Relaxed structures from a DFT study of interstitial H in amorphous In-Ga-Zn oxide (In:Ga:Zn = 1:1:4)

They can include metastable forms and reference structures, such as a clean host or a free molecule. Learned potentials proposed many of the starting structures, and made any amorphous part.

A periodic cell (Ga12HIn12O84Zn48, charge +1), relaxed in r2SCAN:
157
Lattice="12.5209 0 0 0 12.5209 0 0 0 12.5209" pbc="T T T"
O 5.92 4.469 0.165
Zn 11.901 8.13 0.186
Zn 7.736 10.672 0.211
Zn 11.175 2.034 0.286
Ga 7.406 7.716 0.292
O 8.701 9.025 0.287
O 2.979 3.727 0.434
O 5.276 1.149 0.589
In 9.85 5.322 0.576
Ga 3.65 1.958 0.728
O 5.806 8.535 0.681
O 8.428 3.835 0.927
In 2.196 9.456 0.943
O 0.397 2.709 1.111
In 1.139 0.492 1.302
H 2.008 4.992 1.454
O 8.187 6.533 1.538
O 1.13 5.411 1.578
In 9.272 0.027 2.012
Zn 6.262 0.417 2.047
O 12.389 8.546 1.977
O 1.969 11.202 2.013
O 7.443 11.336 1.991
O 10.939 11.283 1.982
O 10.435 1.803 2.07
In 6.669 4.856 2.07
Ga 12.424 4.123 2.235
O 2.841 1.411 2.302
O 2.933 8.095 2.306
O 10.82 4.987 2.457
Zn 1.261 7.159 2.629
In 4.967 8.389 2.643
Zn 8.909 2.937 2.666
O 7.832 1.285 2.937
Ga 11.353 9.77 2.871
Zn 8.621 7.713 2.967
O 5.439 6.342 3.12
O 5.106 3.571 3.205
Zn 3.373 11.642 3.265
O 0.418 0.642 3.437
Zn 7.823 10.257 3.535
O 5.003 0.25 3.606
O 6.884 8.579 3.569
O 9.675 9.259 3.577
O 8.073 4.434 3.668
Zn 1.838 2.082 3.764
Zn 11.394 1.725 3.881
O 0.366 3.364 3.863
Ga 4.945 2.02 4.136
Zn 4.371 5.11 4.195
Zn 9.816 5.34 4.173
O 4.424 10.05 4.206
O 0.508 6.637 4.271
O 12.346 10.085 4.4
Ga 0.57 11.746 4.637
O 9.834 2.156 4.844
Zn 6.661 7.077 4.796
Zn 8.221 0.971 4.866
O 8.835 6.975 4.871
Zn 5.645 11.415 4.981
O 7.584 11.454 4.997
O 2.369 11.675 5.081
O 3.301 2.078 5.203
Zn 0.286 8.325 5.17
O 6.383 2.182 5.331
Zn 7.035 4.018 5.267
In 0.456 4.867 5.337
O 2.792 4.922 5.349
Zn 9.918 8.766 5.437
O 5.726 5.486 5.68
Zn 3.139 9.866 5.748
O 10.908 4.928 5.805
O 12.095 0.021 5.976
O 1.921 8.447 6.196
Zn 3.23 0.35 6.373
Zn 9.876 3.318 6.373
Ga 2.778 3.381 6.424
Zn 2.57 6.639 6.431
O 11.309 8.011 6.441
O 5.14 0.029 6.657
O 8.209 4.402 6.745
Zn 8.385 6.318 6.704
O 0.924 3.13 6.762
O 8.17 0.688 6.9
O 6.854 7.607 6.935
Zn 8.137 11.202 6.874
Ga 6.423 1.333 7.004
O 9.918 10.334 7.004
Zn 0.371 1.32 7.311
O 0.905 5.872 7.264
Ga 5.574 6.301 7.35
Ga 11.484 11.357 7.301
In 11.262 6.224 7.539
O 3.969 7.04 7.631
O 3.528 10.418 7.682
O 0.336 10.322 7.806
Zn 0.799 8.435 7.944
O 2.186 0.721 7.966
O 6.751 10.655 8.116
O 9.778 2.763 8.237
O 3.227 3.613 8.174
Zn 9.634 0.875 8.261
O 6.274 2.526 8.323
O 9.344 6.747 8.3
Zn 10.183 8.751 8.381
Zn 1.904 11.272 8.433
Zn 5.011 11.491 8.413
O 11.597 0.35 8.507
Zn 7.891 3.556 8.508
Zn 6.926 8.733 8.534
Zn 3.753 8.698 8.66
In 1.171 4.345 8.755
O 6.132 5.481 8.911
Zn 5.044 3.851 8.995
O 11.622 4.86 9.095
O 11.791 7.799 9.117
O 2.024 8.462 9.493
O 8.669 9.095 9.582
O 9.027 12.195 9.592
In 2.978 1.727 9.789
Zn 8.31 6.139 9.784
O 5.374 8.619 9.786
Zn 7.746 10.842 9.83
O 4.364 0.079 9.948
O 1.041 2.615 10.086
In 10.441 3.522 10.107
O 8.476 4.266 10.301
O 1.291 11.475 10.288
Zn 12.368 0.392 10.374
Zn 5.56 6.763 10.438
Zn 11.927 6.353 10.47
Zn 0.675 9.58 10.526
O 4.34 3.129 10.631
O 1.206 5.463 10.65
Zn 2.328 7.101 10.889
O 10.513 1.662 10.987
Ga 8.928 0.71 11.078
O 7.384 1.632 11.203
O 3.959 6.17 11.244
O 7.33 6.861 11.216
Zn 9.699 8.69 11.177
Zn 5.793 0.514 11.3
O 6.513 11.105 11.315
Zn 2.981 11.774 11.293
O 11.406 9.678 11.471
Zn 5.245 9.566 11.55
Zn 7.354 3.437 11.832
In 1.029 3.768 11.914
Ga 4.282 4.505 11.895
O 10.622 6.896 11.861
O 2.548 1.033 12.031
O 11.304 4.112 12.01
O 1.231 8.262 12.063
O 3.568 10.219 12.131
O 12.228 0.255 12.356
Zn 11.067 11.22 12.513
O 9.236 12.069 12.477

A periodic cell (Ga12HIn12O84Zn48, net moment 1 μB), relaxed in r2SCAN:
157
Lattice="12.5209 0 0 0 12.5209 0 0 0 12.5209" pbc="T T T"
O 5.9 4.461 0.183
Zn 11.911 8.013 0.185
Zn 7.657 10.627 0.236
Zn 11.236 2.055 0.302
Ga 7.352 7.701 0.305
O 8.663 8.994 0.334
O 3.016 3.608 0.474
O 5.267 1.051 0.603
In 9.78 5.318 0.598
Ga 3.628 1.838 0.706
O 5.785 8.556 0.709
O 8.379 3.826 0.978
In 1.994 9.353 1.048
In 1.08 0.331 1.127
O 0.53 2.425 1.051
O 0.89 5.58 1.307
O 8.088 6.514 1.539
O 12.453 8.71 1.857
O 10.892 11.3 1.927
In 9.242 0.031 1.961
O 10.351 1.829 2.016
O 1.952 11.194 2.022
O 7.435 11.283 2.028
Zn 6.253 0.362 2.074
In 6.643 4.857 2.099
O 3.025 8.113 2.346
O 2.877 1.392 2.358
Zn 2.179 6.466 2.484
O 10.545 5.595 2.573
Zn 8.835 2.91 2.71
Ga 12.308 5.277 2.717
In 5.037 8.506 2.7
Ga 11.373 9.814 2.82
O 7.812 1.242 2.943
Zn 1.415 2.476 2.88
H 3.211 5.218 2.876
Zn 8.706 7.629 2.975
O 5.471 6.398 3.189
Zn 3.26 12.002 3.213
O 0.347 0.684 3.343
O 5.223 3.591 3.34
Zn 7.95 10.211 3.548
O 5.028 0.241 3.642
O 6.978 8.547 3.571
O 9.758 9.187 3.576
O 0.129 3.646 3.664
O 8.039 4.422 3.714
Zn 11.353 1.813 3.756
O 0.678 6.37 3.989
Ga 4.974 2.01 4.215
Zn 4.289 5.142 4.183
Zn 9.669 5.332 4.348
O 4.521 9.955 4.27
O 12.416 10.075 4.328
Ga 0.578 11.795 4.545
O 9.82 2.167 4.825
Zn 0.44 8.197 4.809
Zn 8.244 0.924 4.877
Zn 6.657 7.111 4.853
O 8.805 7.021 4.993
Zn 5.678 11.355 4.962
O 7.635 11.401 5.003
O 2.379 11.658 5.026
O 6.493 2.097 5.346
Zn 6.954 3.986 5.281
O 3.533 2.039 5.406
In 0.501 4.712 5.462
O 2.788 4.847 5.483
Zn 10.049 8.702 5.463
O 5.648 5.465 5.674
Zn 3.135 9.818 5.664
O 10.918 4.877 5.833
O 12.073 12.485 5.924
O 1.956 8.318 6.016
O 11.569 7.844 6.196
Zn 3.272 0.303 6.338
Zn 9.844 3.268 6.4
Ga 2.817 3.269 6.513
Zn 2.552 6.556 6.54
O 8.173 4.385 6.748
O 5.197 12.457 6.664
O 0.934 3.021 6.763
Zn 8.314 6.298 6.783
O 8.215 0.602 6.924
Zn 8.143 11.121 6.884
Ga 6.46 1.254 7.018
O 6.766 7.549 6.993
O 9.943 10.188 7.018
Ga 11.495 11.292 7.243
Zn 0.389 1.211 7.275
O 0.889 5.76 7.323
Ga 5.516 6.207 7.382
In 11.254 6.224 7.514
O 3.525 10.325 7.631
O 3.927 6.935 7.75
O 0.371 10.281 7.705
Zn 0.737 8.4 7.754
O 2.201 0.64 7.937
O 6.752 10.586 8.13
Zn 9.656 0.842 8.284
O 6.282 2.469 8.316
O 9.746 2.745 8.271
O 3.165 3.537 8.29
O 9.335 6.76 8.32
Zn 1.919 11.211 8.385
Zn 4.992 11.421 8.386
O 11.579 0.27 8.466
Zn 7.866 3.549 8.538
Zn 10.105 8.753 8.508
Zn 6.853 8.683 8.594
Zn 3.699 8.649 8.668
In 1.101 4.202 8.86
O 6.098 5.371 8.924
Zn 5.014 3.729 9.04
O 11.743 7.795 9.032
O 11.567 4.855 9.108
O 1.93 8.356 9.384
O 8.978 12.171 9.603
O 8.586 9.061 9.663
In 2.911 1.637 9.839
Zn 8.34 6.144 9.843
O 5.296 8.557 9.828
Zn 7.688 10.832 9.867
O 4.34 12.508 9.933
O 0.935 2.423 10.069
In 10.432 3.515 10.16
O 1.301 11.392 10.228
Zn 12.448 0.471 10.314
O 8.464 4.268 10.338
Zn 11.913 6.37 10.43
Zn 5.513 6.675 10.436
Zn 0.658 9.514 10.485
O 4.364 2.98 10.687
O 1.142 5.387 10.688
Zn 2.297 7.031 10.828
O 10.449 1.674 11.028
Ga 8.894 0.701 11.084
O 7.339 1.616 11.209
O 3.906 6.054 11.217
O 7.276 6.851 11.22
Zn 9.659 8.653 11.241
Zn 5.753 0.48 11.288
O 6.431 11.046 11.337
Zn 2.988 11.602 11.25
O 11.376 9.592 11.425
Zn 5.143 9.513 11.588
O 10.575 6.853 11.828
Zn 7.328 3.408 11.866
Ga 4.261 4.402 11.909
O 2.583 0.846 12.021
O 1.208 8.193 11.987
O 11.247 4.083 12.125
O 12.147 0.13 12.22
O 3.435 10.063 12.191
In 0.971 4.038 12.326
Zn 10.978 11.141 12.435
O 9.151 12.011 12.449

A periodic cell (Ga12HIn12O84Zn48, net moment 1 μB), relaxed in HSE06:
157
Lattice="12.5209 0 0 0 12.5209 0 0 0 12.5209" pbc="T T T"
O 5.896 4.402 0.146
Zn 11.94 8.034 0.191
Zn 7.691 10.606 0.244
Zn 11.239 2.068 0.32
Ga 7.314 7.665 0.343
O 8.635 8.942 0.375
O 3.029 3.644 0.496
O 5.266 1.056 0.6
In 9.785 5.29 0.628
Ga 3.638 1.865 0.688
O 5.757 8.548 0.741
In 2.222 9.488 0.887
O 8.396 3.774 0.976
In 1.104 0.372 1.069
O 0.537 2.454 1.071
O 0.773 5.631 1.384
O 8.023 6.445 1.555
O 1.97 11.228 1.935
O 10.869 11.198 1.941
O 10.364 1.766 2.034
In 6.667 4.725 2.042
H 4.352 6.169 2.006
O 12.4 8.511 1.98
O 7.434 11.249 2.033
In 9.254 12.501 1.981
Zn 6.254 0.332 2.063
O 2.885 1.415 2.34
O 2.991 8.175 2.272
Zn 1.396 7.19 2.434
O 10.481 5.518 2.62
Zn 8.859 2.866 2.734
O 4.996 6.23 2.723
In 4.987 8.543 2.716
Ga 12.244 5.19 2.786
O 7.822 1.199 2.945
Zn 1.398 2.44 2.911
Ga 11.341 9.726 2.852
Zn 8.705 7.519 3.005
Zn 3.202 12.096 3.188
O 0.361 0.65 3.336
O 5.201 3.567 3.316
O 6.921 8.407 3.537
Zn 7.916 10.126 3.522
O 5.021 0.218 3.632
O 9.717 9.116 3.595
O 0.112 3.605 3.72
O 8.006 4.404 3.694
Zn 11.355 1.767 3.779
O 0.495 6.384 4.07
Ga 4.976 1.985 4.21
Zn 4.322 5.045 4.243
O 12.388 10.055 4.334
Zn 9.627 5.303 4.407
O 4.59 9.829 4.377
Ga 0.571 11.766 4.543
O 9.809 2.163 4.824
Zn 8.238 0.9 4.874
Zn 0.337 8.219 4.981
Zn 5.671 11.342 4.963
O 7.628 11.326 4.986
O 2.385 11.62 4.981
O 8.811 7.021 5.077
Zn 6.768 7.42 5.134
O 6.471 2.127 5.346
Zn 6.937 4.027 5.271
O 3.515 2.029 5.369
O 2.767 4.836 5.409
In 0.45 4.701 5.5
Zn 9.995 8.705 5.51
O 5.726 5.672 5.552
Zn 3.131 9.786 5.693
O 10.885 4.875 5.895
O 12.09 12.46 5.924
O 1.923 8.306 6.056
Zn 3.272 0.285 6.301
O 11.488 7.864 6.328
Zn 9.825 3.246 6.419
Ga 2.772 3.257 6.462
Zn 2.54 6.53 6.512
O 5.201 12.458 6.642
O 0.916 3.005 6.725
O 8.137 4.358 6.753
O 8.203 0.59 6.899
Zn 8.365 6.241 6.876
Zn 8.136 11.11 6.871
Ga 6.457 1.256 7.001
O 9.938 10.196 7.031
O 6.835 7.555 7.107
Ga 11.495 11.283 7.245
Zn 0.393 1.204 7.297
O 0.896 5.731 7.342
Ga 5.524 6.229 7.347
In 11.278 6.204 7.582
O 3.525 10.326 7.64
O 3.946 6.979 7.658
O 0.35 10.259 7.738
Zn 0.759 8.385 7.831
O 2.216 0.617 7.895
O 6.767 10.588 8.149
O 3.147 3.541 8.227
Zn 9.651 0.84 8.273
O 6.279 2.443 8.318
O 9.729 2.741 8.29
O 11.567 0.257 8.447
O 9.378 6.733 8.393
Zn 1.905 11.209 8.374
Zn 5.002 11.422 8.364
Zn 10.155 8.744 8.519
Zn 7.852 3.534 8.558
Zn 3.713 8.645 8.665
Zn 6.903 8.702 8.687
In 1.113 4.183 8.886
O 6.043 5.348 8.87
Zn 4.987 3.703 8.987
O 11.592 4.822 9.146
O 11.777 7.774 9.107
O 1.963 8.349 9.429
O 9.024 12.187 9.618
O 8.645 9.067 9.694
In 2.914 1.644 9.779
O 5.309 8.524 9.822
O 4.366 0.033 9.894
O 0.93 2.338 9.927
Zn 7.748 10.851 9.853
Zn 8.428 6.161 9.953
In 10.429 3.5 10.173
O 1.296 11.389 10.227
Zn 12.46 0.476 10.295
O 8.472 4.266 10.342
Zn 5.518 6.636 10.395
Zn 11.905 6.323 10.479
Zn 0.649 9.514 10.481
O 4.306 3.005 10.644
O 1.158 5.362 10.733
Zn 2.299 7.026 10.858
Ga 8.911 0.692 11.105
O 10.441 1.689 11.059
O 7.353 1.591 11.199
O 7.254 6.859 11.235
Zn 3.009 11.676 11.158
Zn 5.768 0.463 11.29
O 3.924 6.073 11.256
Zn 9.665 8.638 11.298
O 6.496 11.049 11.327
O 11.392 9.574 11.485
Zn 5.25 9.503 11.551
Zn 7.351 3.381 11.842
Ga 4.251 4.396 11.879
O 10.57 6.832 11.865
O 2.585 0.888 12.006
O 11.253 4.086 12.141
O 1.261 8.243 12.054
O 3.577 10.172 12.076
O 12.149 0.145 12.215
In 0.972 4.128 12.442
Zn 11.002 11.154 12.456
O 9.167 12.002 12.469

A periodic cell (Ga12HIn12O84Zn48, charge -1), relaxed in r2SCAN:
157
Lattice="12.5209 0 0 0 12.5209 0 0 0 12.5209" pbc="T T T"
O 5.9 4.464 0.174
Zn 11.948 7.972 0.2
Zn 7.662 10.631 0.238
Zn 11.25 2.058 0.298
Ga 7.362 7.703 0.29
O 8.668 9.001 0.322
O 3.005 3.618 0.451
O 5.263 1.061 0.601
In 9.791 5.325 0.611
Ga 3.624 1.851 0.698
O 5.798 8.556 0.702
O 8.38 3.835 0.976
O 0.536 2.448 1.053
In 2.002 9.335 1.077
In 1.091 0.346 1.153
O 0.823 5.68 1.261
O 8.104 6.524 1.526
O 12.451 8.731 1.857
O 10.899 11.315 1.944
In 9.247 0.042 1.964
O 10.352 1.842 2.01
O 1.945 11.191 2.04
O 7.44 11.298 2.023
Zn 6.254 0.376 2.071
In 6.645 4.869 2.095
O 2.871 1.397 2.349
O 3.033 8.067 2.335
Zn 2.294 6.351 2.487
O 10.548 5.615 2.581
Zn 8.833 2.92 2.709
Ga 12.325 5.347 2.722
In 5.044 8.465 2.693
Ga 11.375 9.821 2.829
O 7.815 1.25 2.944
Zn 1.443 2.532 2.87
H 2.969 4.963 2.915
Zn 8.692 7.64 2.977
O 5.494 6.378 3.16
Zn 3.276 11.971 3.216
O 0.356 0.708 3.347
O 5.265 3.56 3.323
Zn 7.942 10.22 3.547
O 5.03 0.241 3.64
O 0.129 3.677 3.648
O 6.978 8.564 3.582
O 9.758 9.196 3.577
Zn 11.371 1.861 3.739
O 8.051 4.428 3.716
O 0.659 6.393 4.023
Zn 4.237 5.089 4.082
Ga 4.986 2.006 4.222
O 4.503 9.969 4.245
O 12.42 10.085 4.335
Zn 9.681 5.334 4.351
Ga 0.579 11.811 4.54
O 9.833 2.165 4.825
Zn 6.634 7.046 4.79
Zn 0.444 8.204 4.816
Zn 8.252 0.932 4.88
O 8.804 7.021 4.985
Zn 5.678 11.347 4.954
O 7.634 11.415 5.003
O 2.377 11.66 5.029
Zn 6.938 3.997 5.272
O 3.546 2.041 5.416
O 6.505 2.094 5.354
In 0.52 4.727 5.461
O 2.774 4.838 5.53
Zn 10.04 8.693 5.459
O 5.64 5.462 5.676
Zn 3.132 9.816 5.659
O 10.927 4.874 5.835
O 12.079 12.485 5.931
O 1.961 8.316 6.028
O 11.561 7.855 6.208
Zn 3.277 0.302 6.336
Zn 9.847 3.272 6.397
Ga 2.815 3.267 6.525
Zn 2.564 6.548 6.542
O 8.177 4.386 6.74
O 5.203 12.452 6.662
O 0.927 3.019 6.773
Zn 8.293 6.306 6.77
O 8.222 0.6 6.929
Zn 8.142 11.121 6.883
Ga 6.466 1.248 7.02
O 6.766 7.558 7.013
O 9.94 10.189 7.016
Ga 11.499 11.285 7.241
Zn 0.389 1.209 7.294
O 0.879 5.772 7.346
Ga 5.516 6.21 7.369
In 11.249 6.22 7.512
O 3.529 10.325 7.627
O 0.37 10.271 7.708
O 3.929 6.929 7.77
Zn 0.735 8.386 7.76
O 2.206 0.629 7.932
O 6.754 10.587 8.135
Zn 9.662 0.836 8.287
O 6.286 2.46 8.322
O 9.747 2.74 8.269
O 3.162 3.509 8.31
O 9.329 6.756 8.308
Zn 1.918 11.204 8.385
Zn 4.991 11.419 8.389
O 11.575 0.256 8.471
Zn 7.866 3.55 8.523
Zn 10.101 8.748 8.499
Zn 6.853 8.682 8.605
Zn 3.698 8.65 8.666
In 1.085 4.191 8.856
O 6.098 5.369 8.919
Zn 5.016 3.728 9.039
O 11.733 7.792 9.037
O 11.553 4.851 9.113
O 1.929 8.36 9.386
O 8.97 12.174 9.607
O 8.594 9.061 9.67
In 2.91 1.635 9.836
Zn 8.327 6.138 9.825
O 5.292 8.57 9.838
Zn 7.69 10.827 9.874
O 4.343 12.507 9.935
O 0.918 2.385 10.021
In 10.423 3.509 10.162
O 1.305 11.399 10.23
Zn 12.463 0.476 10.323
O 8.456 4.263 10.328
Zn 11.908 6.369 10.425
Zn 5.507 6.681 10.423
Zn 0.667 9.521 10.498
O 4.381 2.966 10.689
O 1.137 5.382 10.681
Zn 2.293 7.031 10.823
O 10.455 1.667 11.027
Ga 8.899 0.696 11.09
O 7.348 1.613 11.226
O 3.903 6.048 11.201
O 7.273 6.848 11.208
Zn 9.687 8.658 11.242
Zn 5.751 0.488 11.288
O 6.434 11.054 11.342
Zn 2.984 11.602 11.264
O 11.394 9.593 11.441
Zn 5.137 9.523 11.6
O 10.585 6.854 11.832
Zn 7.331 3.414 11.865
Ga 4.264 4.399 11.898
O 2.58 0.854 12.019
O 1.228 8.201 11.99
O 11.236 4.081 12.121
O 12.16 0.139 12.238
O 3.443 10.081 12.231
In 0.954 4.096 12.367
Zn 11 11.141 12.454
O 9.166 12.008 12.454

A periodic cell (Ga12HIn12O84Zn48, charge -1), relaxed in HSE06:
157
Lattice="12.5209 0 0 0 12.5209 0 0 0 12.5209" pbc="T T T"
O 5.89 4.447 0.197
Zn 11.952 8.005 0.203
Zn 7.663 10.629 0.247
Zn 11.242 2.074 0.293
Ga 7.36 7.699 0.283
O 8.659 8.996 0.308
O 2.998 3.619 0.443
O 5.238 1.046 0.608
In 9.806 5.336 0.623
Ga 3.613 1.854 0.684
O 5.806 8.557 0.71
O 0.532 2.455 1.04
O 8.391 3.86 0.967
In 1.083 0.36 1.124
In 2.02 9.349 1.076
O 0.82 5.68 1.289
O 8.11 6.526 1.514
O 12.462 8.761 1.856
In 9.241 0.048 1.952
O 10.346 1.838 2.005
O 1.946 11.217 1.994
O 7.448 11.306 2.026
O 10.874 11.316 1.951
Zn 6.247 0.375 2.076
In 6.651 4.882 2.095
O 2.856 1.413 2.333
O 3.048 8.088 2.327
Zn 2.286 6.382 2.497
O 10.552 5.622 2.585
Zn 8.818 2.915 2.684
Ga 12.323 5.354 2.747
In 5.056 8.457 2.695
Ga 11.379 9.834 2.831
O 7.82 1.245 2.935
Zn 1.418 2.529 2.862
H 2.974 4.985 2.918
Zn 8.696 7.643 2.968
O 5.505 6.38 3.153
Zn 3.231 12.056 3.193
O 0.356 0.702 3.344
O 5.281 3.557 3.34
Zn 7.947 10.219 3.545
O 5.018 0.246 3.641
O 6.991 8.56 3.561
O 9.769 9.193 3.575
Zn 11.363 1.854 3.732
O 0.123 3.686 3.657
O 8.055 4.425 3.7
O 0.653 6.392 4.043
Zn 4.251 5.087 4.085
Ga 4.995 2.007 4.237
O 4.552 9.896 4.298
O 12.421 10.09 4.334
Zn 9.678 5.333 4.354
Ga 0.584 11.81 4.543
O 9.841 2.144 4.839
Zn 6.641 7.062 4.789
Zn 0.434 8.207 4.85
Zn 8.253 0.93 4.879
Zn 5.671 11.339 4.949
O 8.797 7.014 4.981
O 7.631 11.413 4.998
O 2.388 11.654 5.003
Zn 6.939 4 5.256
O 3.552 2.044 5.421
O 6.511 2.091 5.358
In 0.517 4.72 5.469
O 2.764 4.832 5.529
Zn 10.037 8.685 5.452
O 5.652 5.475 5.673
Zn 3.148 9.794 5.662
O 10.931 4.875 5.843
O 12.102 12.472 5.94
O 1.953 8.31 6.047
O 11.542 7.843 6.225
Zn 3.283 0.296 6.321
Zn 9.848 3.271 6.397
Ga 2.802 3.264 6.52
Zn 2.554 6.536 6.553
O 8.177 4.383 6.726
O 5.208 12.453 6.662
O 0.923 3.012 6.76
Zn 8.299 6.301 6.772
O 8.22 0.596 6.933
Zn 8.139 11.124 6.877
Ga 6.471 1.244 7.018
O 6.777 7.555 7.02
O 9.943 10.191 7.01
Ga 11.502 11.279 7.239
Zn 0.399 1.202 7.311
O 0.874 5.746 7.353
Ga 5.521 6.219 7.36
In 11.257 6.206 7.524
O 3.529 10.322 7.632
O 3.937 6.937 7.748
O 0.356 10.263 7.733
Zn 0.733 8.384 7.783
O 2.22 0.616 7.918
O 6.76 10.591 8.14
Zn 9.661 0.839 8.295
O 6.284 2.458 8.313
O 9.746 2.742 8.272
O 3.151 3.506 8.299
O 9.339 6.736 8.306
Zn 1.914 11.2 8.38
Zn 4.99 11.418 8.383
O 11.567 0.242 8.465
Zn 7.867 3.542 8.507
Zn 10.106 8.732 8.481
Zn 6.848 8.691 8.606
Zn 3.692 8.643 8.664
In 1.083 4.173 8.86
O 6.08 5.371 8.908
Zn 5.01 3.721 9.028
O 11.731 7.766 9.041
O 11.559 4.831 9.119
O 1.932 8.345 9.399
O 8.954 12.196 9.619
O 8.61 9.053 9.663
In 2.921 1.634 9.819
Zn 8.318 6.135 9.825
O 5.288 8.569 9.837
Zn 7.707 10.82 9.871
O 4.341 12.516 9.934
O 0.93 2.342 9.952
In 10.408 3.515 10.162
O 1.315 11.391 10.23
Zn 12.488 0.461 10.309
O 8.451 4.263 10.315
Zn 11.902 6.346 10.432
Zn 5.497 6.681 10.411
Zn 0.683 9.519 10.512
O 4.358 2.981 10.681
O 1.138 5.354 10.69
Zn 2.287 7.019 10.84
O 10.422 1.697 11.042
Ga 8.885 0.708 11.101
O 3.907 6.048 11.219
O 7.263 6.849 11.203
Zn 9.696 8.66 11.244
Zn 5.753 0.477 11.3
O 7.336 1.617 11.252
O 6.445 11.049 11.341
Zn 2.989 11.612 11.262
O 11.398 9.602 11.449
Zn 5.141 9.525 11.607
O 10.598 6.855 11.849
Zn 7.335 3.425 11.868
Ga 4.264 4.399 11.903
O 2.569 0.862 12.012
O 1.239 8.206 12.006
O 11.239 4.099 12.117
O 12.152 0.151 12.225
O 3.442 10.086 12.223
In 0.951 4.124 12.4
Zn 10.995 11.154 12.458
O 9.161 12.017 12.455

A periodic cell (Ga12In12O84Zn48), relaxed in r2SCAN:
156
Lattice="12.5209 0 0 0 12.5209 0 0 0 12.5209" pbc="T T T"
O 5.927 4.491 0.177
Zn 11.945 8.032 0.193
Zn 7.695 10.642 0.24
Zn 11.261 2.059 0.314
Ga 7.362 7.695 0.334
O 8.669 8.996 0.351
O 3.038 3.624 0.476
O 5.312 1.09 0.593
In 9.789 5.299 0.598
Ga 3.668 1.864 0.71
O 5.779 8.536 0.714
In 2.213 9.489 0.925
O 8.379 3.814 0.982
In 1.13 0.361 1.11
O 0.548 2.442 1.067
O 0.793 5.559 1.284
O 8.097 6.503 1.563
In 9.277 0.009 1.997
O 10.375 1.807 2.025
O 12.444 8.522 1.968
O 1.977 11.21 2.009
O 10.896 11.212 1.952
O 7.455 11.29 2.03
Zn 6.278 0.375 2.07
In 6.619 4.852 2.118
O 2.905 1.37 2.345
Zn 1.477 7.069 2.321
O 2.994 8.155 2.29
O 10.525 5.386 2.588
Zn 8.852 2.915 2.702
Ga 12.297 5.109 2.709
In 5.01 8.434 2.713
Zn 1.457 2.439 2.902
Ga 11.382 9.734 2.858
O 7.839 1.24 2.95
Zn 8.669 7.625 3.001
O 5.405 6.358 3.202
Zn 3.297 11.955 3.234
O 0.357 0.659 3.33
O 5.128 3.573 3.269
O 5.046 0.248 3.634
O 6.948 8.539 3.592
O 9.741 9.165 3.603
Zn 7.919 10.2 3.55
O 0.172 3.57 3.727
O 8.002 4.399 3.732
Zn 11.373 1.798 3.77
O 0.532 6.36 3.989
Ga 4.96 2.016 4.199
Zn 4.351 5.089 4.249
O 4.484 9.985 4.232
O 12.427 10.065 4.345
Zn 9.657 5.306 4.356
Ga 0.583 11.79 4.542
O 9.839 2.161 4.837
Zn 8.247 0.936 4.878
Zn 6.639 7.076 4.851
Zn 0.384 8.188 4.9
O 8.793 6.993 4.995
Zn 5.673 11.357 4.953
O 7.628 11.406 5.002
O 2.38 11.676 5.043
O 6.478 2.111 5.335
Zn 7 3.976 5.35
O 3.522 2.055 5.403
O 2.778 4.869 5.41
In 0.498 4.737 5.477
Zn 9.992 8.686 5.486
O 5.708 5.449 5.748
Zn 3.127 9.835 5.665
O 10.925 4.882 5.849
O 12.089 12.497 5.927
O 1.956 8.325 6.013
O 11.513 7.863 6.25
Zn 3.261 0.334 6.362
Zn 9.89 3.26 6.411
Ga 2.825 3.311 6.496
Zn 2.601 6.57 6.492
O 5.188 12.47 6.653
O 0.952 3.061 6.792
O 8.233 4.378 6.789
Zn 8.317 6.298 6.799
O 8.211 0.616 6.926
Zn 8.144 11.131 6.873
Ga 6.451 1.264 7.006
O 6.797 7.582 7.004
O 9.942 10.206 7.017
Ga 11.511 11.281 7.224
Zn 0.396 1.24 7.272
O 0.912 5.827 7.315
Ga 5.549 6.249 7.419
In 11.246 6.223 7.538
O 3.528 10.347 7.636
O 3.943 6.963 7.735
O 0.386 10.271 7.694
Zn 0.768 8.383 7.789
O 2.194 0.682 7.976
O 6.767 10.616 8.14
Zn 9.663 0.826 8.275
O 6.305 2.489 8.301
O 9.808 2.72 8.277
O 3.22 3.622 8.254
O 9.337 6.768 8.339
Zn 1.916 11.232 8.377
Zn 5.003 11.443 8.381
O 11.604 0.256 8.466
Zn 10.122 8.76 8.509
Zn 7.925 3.495 8.555
Zn 6.895 8.706 8.599
Zn 3.721 8.67 8.675
In 1.179 4.336 8.885
Zn 5.064 3.77 9.031
O 6.15 5.423 8.961
O 11.597 4.872 9.116
O 11.757 7.819 9.06
O 1.956 8.383 9.409
O 9.062 12.161 9.626
O 8.612 9.083 9.668
Zn 8.295 6.095 9.819
O 5.332 8.569 9.815
O 4.373 0.058 9.901
In 2.925 1.723 9.86
Zn 7.734 10.858 9.857
O 1.07 2.689 10.219
In 10.487 3.5 10.161
O 1.285 11.38 10.225
Zn 12.309 0.261 10.332
O 8.503 4.239 10.339
Zn 11.89 6.387 10.452
Zn 5.539 6.707 10.478
Zn 0.639 9.503 10.469
O 4.414 3.031 10.679
O 1.136 5.513 10.718
Zn 2.327 7.085 10.868
O 10.527 1.639 11.015
Ga 8.942 0.703 11.099
O 7.388 1.622 11.182
O 3.924 6.082 11.223
O 7.315 6.872 11.232
Zn 3.016 11.675 11.152
Zn 5.784 0.507 11.277
Zn 9.648 8.617 11.251
O 6.493 11.087 11.329
O 11.381 9.568 11.452
Zn 5.259 9.528 11.561
Zn 7.34 3.405 11.872
Ga 4.28 4.433 11.922
O 10.586 6.859 11.866
O 2.615 0.879 12.013
O 1.264 8.275 12.049
O 11.249 4.063 12.115
O 3.573 10.174 12.085
O 12.165 0.081 12.253
In 1.001 4.014 12.257
Zn 10.981 11.1 12.487
O 9.188 12.024 12.475
